Relaxed structures: P42/mnm IrO2(100) on F-43m AlAs(110)

3 cells of IrO2(100) on 2 of AlAs(110), with [01-1] along [001]; the film is strained by +3.6% and +3.5% in the plane and −5.0% along its normal. The learned potential PET-MAD placed the film on the substrate, for up to three pairs of terminations. DFT then relaxed up to 6 Å on each side of the interface, with the rest of the substrate held and the rest of the film rigid, and the same atoms of each slab alone.

The interface (18 Al, 18 As, 18 Ir and 36 O atoms), relaxed in r2SCAN+rVV10:
90
Lattice="0 5.6672 0 -8.0146 0 0 0 0 43.2" pbc="T T F"
As -6.015 4.08 6.686
As -2.008 4.08 6.686
Al -4.011 5.238 7.366
Al -0.003 5.238 7.366
Al -6.01 2.849 8.808
Al -2.003 2.849 8.808
As -4.008 1.425 8.921
As -0.001 1.425 8.921
As -6.01 4.222 10.885
As -2.003 4.222 10.885
Al -8.013 5.653 10.925
Al -4.006 5.653 10.925
As -4.007 1.417 12.907
As 0 1.417 12.907
Al -6.011 2.834 12.907
Al -2.004 2.834 12.907
Al -4.007 0 14.911
Al 0 0 14.911
As -6.011 4.25 14.911
As -2.004 4.25 14.911
As -4.007 1.417 16.915
As 0 1.417 16.915
Al -6.011 2.834 16.915
Al -2.004 2.834 16.915
Al -4.018 0.016 18.931
As -5.995 4.25 18.881
Al -8.012 5.642 18.892
As -2.018 4.2 18.983
As -7.928 1.317 20.94
As -4.156 1.517 20.955
Al -1.972 2.653 20.978
Al -6.189 3.08 21.032
Al -7.491 4.999 22.373
As -4.256 5.143 22.408
As -1.847 4.344 22.732
O -7.006 5.207 24.036
O -1.825 1.446 24.088
O -4.206 3.091 24.075
Al -3.671 1.326 24.385
Ir -2.296 3.281 24.785
Ir -5.095 4.966 24.766
Ir -7.858 1.18 24.933
O -5.924 1.08 25.528
O -0.502 2.932 25.612
O -3.241 4.833 25.631
O -3.342 1.831 26.135
O -5.942 3.851 26.24
O -0.673 5.63 26.169
Ir -5.15 2.151 27.04
Ir -7.779 4.043 27.026
Ir -2.47 0.244 27.064
O -4.312 0.494 27.862
O -6.975 2.398 27.855
O -1.615 4.259 27.853
O -1.624 1.445 28.341
O -4.296 3.332 28.348
O -6.97 5.236 28.341
Ir -7.812 1.204 29.164
Ir -2.466 3.086 29.169
Ir -5.141 4.975 29.168
O -5.984 0.947 29.992
O -0.641 2.837 29.992
O -3.312 4.726 29.992
O -0.642 0.004 30.469
O -3.313 1.893 30.469
O -5.985 3.782 30.469
Ir -2.471 0.255 31.293
Ir -5.142 2.144 31.293
Ir -7.814 4.033 31.293
O -4.29 0.516 32.149
O -6.962 2.405 32.149
O -1.619 4.294 32.149
O -1.615 1.468 32.568
O -4.286 3.357 32.568
O -6.958 5.246 32.568
Ir -7.817 1.197 33.428
Ir -2.474 3.086 33.428
Ir -5.146 4.975 33.428
O -6.029 0.892 34.335
O -0.686 2.781 34.335
O -3.358 4.67 34.335
O -0.643 0.012 34.714
O -3.314 1.901 34.714
O -5.986 3.79 34.714
Ir -2.499 0.218 35.537
Ir -5.171 2.107 35.537
Ir -7.843 3.996 35.537
O -4.155 0.71 36.498
O -6.827 2.599 36.498
O -1.483 4.488 36.498

The strained slab of P42/mnm IrO2(100) alone (18 Ir and 36 O atoms), relaxed in r2SCAN+rVV10:
54
Lattice="0 5.6672 0 -8.0146 0 0 0 0 25.6" pbc="T T F"
O -1.54 1.557 6.599
O -4.212 3.446 6.599
O -6.883 5.335 6.599
Ir -7.831 1.159 7.503
Ir -2.488 3.048 7.503
Ir -5.159 4.937 7.503
O -5.973 0.952 8.301
O -0.63 2.841 8.301
O -3.302 4.73 8.301
O -3.341 1.839 8.731
O -6.013 3.728 8.731
O -0.67 5.617 8.731
Ir -2.472 0.239 9.61
Ir -5.143 2.128 9.61
Ir -7.815 4.017 9.61
O -4.29 0.506 10.453
O -6.961 2.395 10.453
O -1.618 4.285 10.453
O -1.614 1.456 10.897
O -4.285 3.345 10.897
O -6.957 5.234 10.897
Ir -7.809 1.194 11.742
Ir -2.466 3.083 11.742
Ir -5.138 4.972 11.742
O -5.982 0.942 12.565
O -0.639 2.831 12.565
O -3.31 4.72 12.565
O -3.312 1.888 13.042
O -5.983 3.777 13.042
O -0.64 5.666 13.042
Ir -2.469 0.25 13.866
Ir -5.141 2.139 13.866
Ir -7.812 4.028 13.866
O -4.288 0.511 14.722
O -6.96 2.4 14.722
O -1.617 4.289 14.722
O -1.613 1.462 15.141
O -4.284 3.351 15.141
O -6.956 5.24 15.141
Ir -7.815 1.192 16.002
Ir -2.472 3.081 16.002
Ir -5.144 4.97 16.002
O -6.027 0.886 16.909
O -0.684 2.775 16.909
O -3.356 4.665 16.909
O -0.641 0.007 17.287
O -3.312 1.896 17.287
O -5.984 3.785 17.287
Ir -2.498 0.213 18.11
Ir -5.169 2.102 18.11
Ir -7.841 3.991 18.11
O -4.153 0.705 19.071
O -6.825 2.594 19.071
O -1.482 4.483 19.071
